Relaxed surfaces of GeSn5O12 (Pmmm)

Miller indices refer to the conventional cell with roughly a = 6.7 Å, b = 19.9 Å, c = 3.2 Å. A slab's termination, or an adsorbate's site, needn't be the most stable one. Unless it was free, the lattice is the bulk crystal's, which may come from another functional.

A (131) slab (8 Ge, 96 O and 40 Sn atoms), relaxed in r2SCAN+rVV10:
144
Lattice="7.3591 0 0 -3.3112 21.6459 0 0 0 23.8221" pbc="T T F"
O 2.538 10.056 7.025
O -0.465 13.768 7.003
O 2.119 15.133 7.035
O 1.048 2.613 7.115
O 3.645 4.081 7.139
O 5.492 6.374 7.078
O 0.731 7.744 7.093
O 5.116 11.454 7.065
O 3.845 17.528 7.085
O -0.936 18.949 7.296
O 6.563 0.2 7.503
O 0.634 20.95 7.556
Sn 0.857 9.566 7.921
Sn 4.311 9.874 7.925
Sn 5.215 13.283 7.894
Sn 1.314 13.547 7.885
Sn 2.18 16.934 7.916
Sn 2.848 2.52 8.031
Sn 3.81 5.907 7.98
Sn -0.091 6.183 7.975
Sn -1.754 17.322 8.013
Sn 6.767 2.177 8.082
Ge 2.201 20.697 8.287
Ge -0.867 20.373 8.413
O 3.68 7.934 8.645
O -1.137 9.323 8.618
O 0.706 11.594 8.576
O 3.233 13.009 8.582
O -2.319 15.328 8.584
O 0.205 16.685 8.583
O 6.657 4.259 8.707
O 1.828 5.662 8.682
O 2.216 0.638 8.791
O 4.792 2.021 8.754
O 2.039 18.929 8.853
O -2.592 20.12 9.087
O 1.177 8.941 9.823
O 3.72 10.325 9.808
O -1.807 12.608 9.777
O 0.721 13.977 9.766
O 2.531 16.241 9.77
O 2.296 3.024 9.909
O 4.152 5.286 9.878
O -0.663 6.672 9.857
O -2.254 17.667 9.942
O -0.241 1.681 9.995
O -0.351 19.744 10.061
O 2.01 21.043 10.066
Sn 0.053 12.154 10.483
Sn 3.67 12.251 10.504
Sn 4.394 15.842 10.502
Sn 0.655 15.904 10.481
Sn 2.268 4.945 10.616
Sn 6.013 4.879 10.61
Sn 3.033 8.519 10.553
Sn -0.711 8.595 10.553
Sn 1.624 1.212 10.672
Sn 5.238 1.353 10.706
Ge -2.313 19.413 10.728
Ge 1.393 19.363 10.726
O -0.715 10.46 11.338
O 1.862 11.821 11.327
O 3.663 14.119 11.301
O -1.141 15.435 11.285
O 0.459 4.531 11.449
O 2.267 6.819 11.401
O 4.841 8.173 11.389
O 0.657 17.755 11.372
O 3.195 19.023 11.419
O 3.442 0.923 11.508
O 5.231 3.209 11.47
O -2.359 21.125 11.507
O 1.218 15.104 12.314
O 3.708 16.547 12.315
O -0.18 7.853 12.433
O 2.393 9.207 12.421
O 4.202 11.495 12.373
O -0.571 12.818 12.352
O -1.845 18.65 12.403
O 0.693 19.918 12.45
O 5.802 0.591 12.537
O 0.997 1.908 12.521
O 2.799 4.205 12.495
O 5.375 5.566 12.485
Sn -0.578 14.673 13.116
Ge -0.043 18.31 13.096
Ge 3.662 18.259 13.095
Sn -1.352 11.147 13.212
Sn 2.393 11.082 13.206
Sn 3.036 14.814 13.15
Sn 4.006 0.122 13.341
Sn 0.266 0.185 13.32
Sn 0.991 3.775 13.318
Sn 4.607 3.872 13.339
Sn 5.371 7.432 13.269
Sn 1.628 7.508 13.269
O 4.901 14.346 13.827
O -0.661 16.63 13.756
O 1.7 17.929 13.761
O 0.509 10.741 13.944
O 2.364 13.003 13.913
O 3.603 20.005 13.88
O 6.467 3.419 14.045
O 0.941 5.701 14.014
O 3.483 7.086 13.999
O 5.324 9.355 13.965
O 3.94 2.05 14.057
O -1.181 21.432 14.052
O 3.941 17.553 14.735
O 2.444 15.389 15.031
O -0.69 18.743 14.969
O 2.832 10.364 15.14
O 5.363 11.767 15.115
O -0.132 14.005 15.068
O 6.979 0.698 15.239
O 1.427 3.017 15.24
O 3.955 4.433 15.246
O 5.797 6.704 15.204
O 0.981 8.092 15.177
O 1.144 20.987 15.239
Ge 2.216 17.3 15.409
Ge -0.852 16.975 15.535
Sn -2.106 13.85 15.741
Sn 4.751 9.844 15.847
Sn 0.851 10.119 15.842
Sn 1.812 13.507 15.792
Sn 3.103 20.35 15.809
Sn 3.347 2.48 15.937
Sn 6.804 2.744 15.928
Sn 0.35 6.153 15.897
Sn 3.804 6.46 15.902
Sn -0.831 20.739 15.906
O -1.902 15.827 16.319
O 0.716 16.723 16.266
O 2.286 18.723 16.526
O 3.929 8.283 16.729
O -0.831 9.653 16.744
O 1.016 11.946 16.683
O 3.612 13.414 16.707
O -2.495 20.145 16.737
O 2.542 0.894 16.787
O 5.125 2.258 16.819
O -0.455 4.573 16.758
O 2.123 5.971 16.798

A (100) slab (4 Ge, 48 O and 20 Sn atoms), relaxed in r2SCAN+rVV10 with the first 30 atoms held:
72
Lattice="3.1511 0 0 0 19.8888 0 0 0 26.8479" pbc="T T F"
Ge 0 0 11.76
O 1.576 1.17 11.76
Sn 1.576 3.22 11.76
O 1.576 5.268 11.76
Sn 0 6.579 11.76
O 1.576 7.892 11.76
Sn 1.576 9.944 11.76
O 1.576 11.997 11.76
Sn 0 13.31 11.76
O 1.576 14.62 11.76
Sn 1.576 16.669 11.76
O 1.576 18.718 11.76
O 0 3.219 13.058
O 0 9.944 13.055
O 0 16.67 13.058
O 0 0 13.804
O 0 6.565 13.79
O 0 13.323 13.79
Ge 1.576 0 15.085
O 1.576 1.856 15.085
Sn 0 3.178 15.085
O 1.576 4.495 15.085
Sn 1.576 6.561 15.085
O 1.576 8.624 15.085
Sn 0 9.944 15.085
O 1.576 11.265 15.085
Sn 1.576 13.328 15.085
O 1.576 15.394 15.085
Sn 0 16.711 15.085
O 1.576 18.033 15.085
O 0 6.56 7.045
O 0 13.329 7.045
O 0 0 7.475
O 1.576 4.4 8.128
O 1.576 15.489 8.128
Sn 1.576 6.553 8.231
O 1.576 8.684 8.212
O 1.576 11.204 8.212
Sn 1.576 13.336 8.231
O 1.576 1.9 8.395
Sn 0 9.944 8.448
O 1.576 17.989 8.395
Ge 1.576 0 8.481
Sn 0 3.172 8.481
Sn 0 16.716 8.481
O 0 6.546 9.684
O 0 13.343 9.684
O 0 0 9.888
O 0 9.944 10.44
O 0 3.283 10.452
O 0 16.606 10.452
O 0 0 16.26
O 0 6.56 16.402
O 0 13.329 16.402
O 0 3.278 17.124
O 0 9.944 17.144
O 0 16.611 17.124
Ge 0 0 18.056
O 1.576 1.138 18.291
O 1.576 18.751 18.291
Sn 0 6.573 18.396
Sn 0 13.316 18.396
Sn 1.576 3.209 18.576
O 1.576 7.829 18.611
Sn 1.576 9.944 18.597
O 1.576 12.059 18.611
Sn 1.576 16.679 18.576
O 1.576 5.325 18.671
O 1.576 14.564 18.671
O 0 3.132 19.758
O 0 9.944 19.784
O 0 16.757 19.758

A (130) slab (6 Ge, 72 O and 30 Sn atoms), relaxed in r2SCAN+rVV10 with the first 46 atoms held:
108
Lattice="3.1511 0 0 0 28.1711 0 0 0 28.0354" pbc="T T F"
O 0 3.356 11.37
O 0 7.972 11.425
O 0 22.068 11.435
O 0 26.808 11.389
O 0 12.612 11.505
O 0 17.327 11.48
O 1.576 5.755 11.835
O 1.576 0.99 11.905
O 1.576 24.438 11.933
O 1.576 10.246 12.04
O 1.576 14.948 12.033
O 1.576 19.702 11.974
Sn 0 0.065 12.833
Sn 0 4.821 12.771
Ge 0 9.42 12.869
Sn 0 18.774 12.905
Sn 0 23.505 12.869
Sn 0 14.018 12.966
O 1.576 3.891 13.704
O 1.576 8.593 13.697
O 1.576 17.849 13.833
O 1.576 22.573 13.804
O 1.576 27.309 13.763
O 1.576 13.085 13.902
O 0 6.228 14.232
O 0 1.513 14.257
O 0 10.868 14.312
O 0 20.203 14.348
O 0 24.943 14.302
O 0 15.483 14.368
Sn 1.576 7.146 15.149
Sn 1.576 2.433 15.167
Ge 1.576 11.775 15.216
Sn 1.576 25.86 15.216
Sn 1.576 16.403 15.283
Sn 1.576 21.116 15.265
O 0 3.346 16.085
O 0 8.066 16.065
O 0 12.682 16.12
O 0 26.777 16.131
O 0 17.321 16.2
O 0 22.036 16.176
O 1.576 10.465 16.53
O 1.576 0.976 16.628
O 1.576 5.7 16.6
O 1.576 24.411 16.669
O 1.576 0.68 6.951
O 1.576 24.14 7.011
O 1.576 14.712 7.086
O 1.576 19.388 7.063
O 1.576 9.811 7.151
O 1.576 5.73 7.49
Sn 0 0.117 8.013
Sn 0 14.102 8.132
Sn 0 18.794 8.116
Sn 0 23.545 8.063
Sn 0 9.297 8.237
Ge 0 5.102 8.368
O 1.576 22.44 8.939
O 1.576 27.196 8.914
O 1.576 3.932 9.02
O 1.576 12.994 8.998
O 1.576 17.694 8.996
O 1.576 8.306 9.221
O 0 1.494 9.504
O 0 20.148 9.622
O 0 24.89 9.575
O 0 10.73 9.663
O 0 15.409 9.674
O 0 6.231 9.779
Sn 1.576 2.448 10.422
Sn 1.576 21.135 10.504
Sn 1.576 25.874 10.463
Ge 1.576 7.129 10.615
Sn 1.576 11.69 10.565
Sn 1.576 16.386 10.564
O 1.576 14.865 16.616
O 1.576 19.682 16.771
Ge 0 14.019 17.429
Sn 0 4.791 17.546
Sn 0 9.543 17.486
Sn 0 0.066 17.573
Sn 0 23.498 17.617
Sn 0 18.73 17.671
O 1.576 13.169 18.272
O 1.576 3.819 18.445
O 1.576 8.553 18.356
O 1.576 17.7 18.537
O 1.576 22.512 18.515
O 1.576 27.262 18.476
O 0 15.305 18.761
O 0 1.389 19.126
O 0 6.13 19.084
O 0 10.805 19.066
O 0 20.038 19.229
O 0 24.824 19.164
Ge 1.576 16.29 19.675
Sn 1.576 7.265 19.92
Sn 1.576 11.963 19.885
Sn 1.576 2.504 19.986
Sn 1.576 21.191 20.049
Sn 1.576 25.949 20.014
O 0 16.716 20.643
O 0 12.59 20.917
O 0 3.121 21.026
O 0 7.892 20.954
O 0 21.816 21.083
O 0 26.565 21.055
